Relaxed surfaces of InS (P63/mmc)

Miller indices refer to the conventional cell with roughly a = 3.9 Å, c = 16.2 Å. A slab's termination, or an adsorbate's site, needn't be the most stable one. Unless it was free, the lattice is the bulk crystal's, which may come from another functional.

A (0001) slab (4 In and 4 S atoms), relaxed in r2SCAN+rVV10:
8
Lattice="3.8703 0 0 -1.9352 3.3518 0 0 0 27.6194" pbc="T T F"
S 1.935 1.117 7.165
In 0 2.235 8.337
In 0 2.235 11.127
S 1.935 1.117 12.295
S 0 2.235 15.324
In 1.935 1.117 16.493
In 1.935 1.117 19.283
S 0 2.235 20.455

A (21-32) slab (36 In and 36 S atoms), relaxed in r2SCAN+rVV10:
72
Lattice="10.24 0 0 -2.9257 16.4987 0 0 0 25.5951" pbc="T T F"
S 5.469 15.116 7.048
S 1.943 9.538 7.646
S 5.07 6.52 7.716
In 8.886 6.927 7.879
In 9.211 3.353 8.007
S 1.617 14.723 8.184
S 1.12 1.497 8.348
In 3.699 11.154 8.464
In 3.901 14.034 8.535
In 3.072 7.523 8.646
In 6.96 16.081 8.668
S 8.346 9.506 8.8
S 1.224 5.992 9.049
In 0.286 10.486 9.456
In 5.654 2.281 9.636
In 5.636 5.119 9.612
S -2.028 14.088 9.55
S 7.978 1.29 9.708
In 0.396 13.312 9.737
S 8.002 5.561 10.185
S 4.512 9.326 10.15
In 1.921 2.018 10.661
In 6.93 10.122 10.726
S 4.134 0.735 10.853
S 4.657 14.236 10.964
In 1.932 4.771 11.083
In 6.772 12.88 11.175
S 0.997 8.947 11.381
S 4.21 5.788 11.607
In 8.618 1.832 12.109
In 3.079 10.107 12.135
S 0.939 14.025 12.143
S 0.538 0.548 12.167
In 8.607 4.597 12.399
In 3.138 12.885 12.441
S 7.511 8.596 12.636
S 0.535 5.763 12.959
In 4.908 1.474 13.155
In -0.562 9.762 13.196
S 7.507 13.81 13.428
S 7.107 0.333 13.452
In 4.967 4.251 13.46
In -0.572 12.527 13.486
S 3.835 8.571 13.988
S 7.049 5.412 14.214
In 1.274 1.479 14.42
In 6.114 9.588 14.512
S 3.389 0.123 14.631
S 3.912 13.624 14.742
In 1.116 4.237 14.869
In 6.125 12.341 14.934
S 3.534 5.032 15.445
S 0.043 8.797 15.41
In 7.65 1.046 15.858
S 0.067 13.068 15.887
S 10.074 0.271 16.045
In 2.409 9.24 15.983
In 2.391 12.078 15.959
In 7.759 3.872 16.139
S 6.821 8.367 16.547
S -0.3 4.853 16.795
In 4.974 6.836 16.949
In -1.84 14.776 16.927
In 4.145 0.324 17.06
In 4.347 3.205 17.131
S 6.926 12.862 17.247
S 3.503 16.134 17.411
In -1.166 11.006 17.589
In -0.841 7.432 17.716
S 6.102 4.821 17.949
S 2.975 7.838 17.88
S -0.349 15.741 18.547

A (21-33) slab (36 In and 36 S atoms), relaxed in r2SCAN+rVV10:
72
Lattice="10.24 0 0 0.7314 16.7401 0 0 0 25.308" pbc="T T F"
S 2.237 14.504 6.987
In 1.076 0.827 7.125
S 8.988 9.006 7.323
In 10.369 6.442 7.892
S 7.487 5.524 7.974
S 8.688 14.103 8.147
S 3.802 0.664 8.152
In 0.508 10.449 8.2
S 5.184 8.929 8.456
In 0.693 13.267 8.477
In 4.022 15.093 8.457
In 5.498 6.511 8.855
In 7.469 9.828 9.123
S 3.472 5.388 9.334
S 10.197 0.066 9.564
In 7.54 12.572 9.632
In 8.151 1.393 9.73
S 1.51 8.602 9.677
S 5.248 13.671 9.94
In 8.089 4.174 9.95
In 4.37 1.216 10.541
S 10.309 5.02 10.483
In 3.729 9.499 10.465
S 7.233 16.581 10.765
S 1.509 13.493 10.887
S 8.064 8.178 10.969
In 4.294 3.917 11.125
In 3.625 12.18 11.123
In 10.261 9.182 11.673
In 0.713 0.803 11.848
S 6.54 4.852 11.851
S 3.659 16.342 11.863
S 8.077 13.153 12.059
S 4.446 7.841 12.183
In 10.257 11.952 12.219
In 0.69 3.548 12.354
In 6.625 8.878 12.954
In 7.297 0.474 13.089
S 2.868 4.585 13.125
S 10.208 16.013 13.249
S 4.387 12.824 13.445
S 0.774 7.574 13.457
In 6.602 11.623 13.46
In 7.293 3.244 13.635
In 3.689 0.246 14.185
In 3.021 8.508 14.183
S 9.49 4.248 14.339
S 6.536 15.673 14.421
S 0.813 12.585 14.543
In 3.585 2.926 14.843
S 7.245 7.406 14.825
In 2.944 11.21 14.767
In 9.465 8.252 15.358
S 2.797 15.495 15.368
S 5.804 3.824 15.631
In 9.403 11.032 15.578
S 7.357 12.36 15.744
In 10.745 16.594 15.676
S 3.843 7.038 15.974
In 10.085 2.598 16.185
In 1.817 5.915 16.453
In 7.353 15.899 16.831
S 2.13 3.497 16.852
In 4.023 14.073 16.851
In 6.806 1.976 17.108
S 3.512 11.762 17.156
S 9.598 15.063 17.161
S 10.067 6.902 17.334
In 7.185 5.984 17.416
S 8.567 3.42 17.985
In 6.238 11.598 18.183
S 5.809 14.662 18.321

A (10-11) slab (16 In and 16 S atoms), relaxed in r2SCAN+rVV10 with the first 12 atoms held:
32
Lattice="3.8703 0 0 1.9352 16.644 0 0 0 26.9254" pbc="T T F"
S 3.87 13.588 11.486
In 1.935 9.485 11.783
In 1.935 1.05 12.33
In 1.935 12.219 12.345
In 1.935 3.784 12.892
S 1.935 16.325 13.189
S 1.935 7.89 13.736
S 3.87 4.704 14.222
S 1.935 12.913 14.769
In 3.87 8.81 15.066
In 3.87 0.375 15.613
In 3.87 11.544 15.628
S 3.92 6.843 7.387
S 1.934 14.631 7.829
In 3.866 0.971 7.864
In 3.903 9.204 8.049
S 1.968 10.651 8.099
In 3.869 14.751 9.293
In 3.866 6.04 9.622
S 1.932 0.564 9.895
S 1.934 4.753 10.497
S 3.871 8.417 10.64
In 3.862 3.111 16.201
S 3.87 15.873 16.739
S 3.865 7.302 17.069
S 1.927 3.694 17.642
S 3.876 11.901 18.126
In 1.929 8.554 18.263
In 3.877 14.296 18.733
In 1.96 1.255 19.081
In 1.942 11.102 20.043
S 1.942 15.027 20.005

A (10-11) slab (24 In and 24 S atoms), relaxed in r2SCAN+rVV10 with the first 12 atoms held:
48
Lattice="3.8703 0 0 1.9352 16.644 0 0 0 33.4917" pbc="T T F"
S 1.935 12.913 14.769
In 3.87 8.81 15.066
In 3.87 0.375 15.613
In 3.87 11.544 15.628
In 3.87 3.109 16.175
S 3.87 15.65 16.472
S 3.87 7.215 17.019
S 1.935 4.029 17.505
S 3.87 12.238 18.052
In 1.935 8.135 18.349
In 1.935 10.869 18.911
In 3.87 16.344 18.896
S 3.874 6.921 7.463
In 3.871 0.854 7.838
S 1.937 14.523 7.9
In 3.872 9.244 8.231
S 1.937 10.698 8.339
In 3.872 14.686 9.361
In 3.869 6.033 9.671
S 1.936 0.517 9.881
S 1.935 4.708 10.488
S 3.87 8.376 10.772
S 3.871 13.643 11.624
In 1.935 9.5 11.88
In 1.934 0.984 12.315
In 1.935 12.236 12.303
In 1.936 3.704 12.876
S 1.934 16.286 13.213
S 1.935 7.855 13.801
S 3.871 4.698 14.152
In 1.935 2.441 19.483
S 1.935 14.939 19.732
S 1.935 6.502 20.265
S 3.87 3.407 20.778
S 1.937 11.563 21.353
In 3.87 7.358 21.62
In 3.873 10.112 22.105
In 1.933 15.823 22.085
In 3.868 1.876 22.783
S 3.868 14.68 23.253
S 3.866 5.913 23.647
S 1.932 2.362 24.246
S 3.877 10.534 24.606
In 1.929 7.206 24.83
In 3.868 12.951 25.116
In 3.87 16.513 25.66
S 1.933 13.652 26.418
In 1.942 9.828 26.554
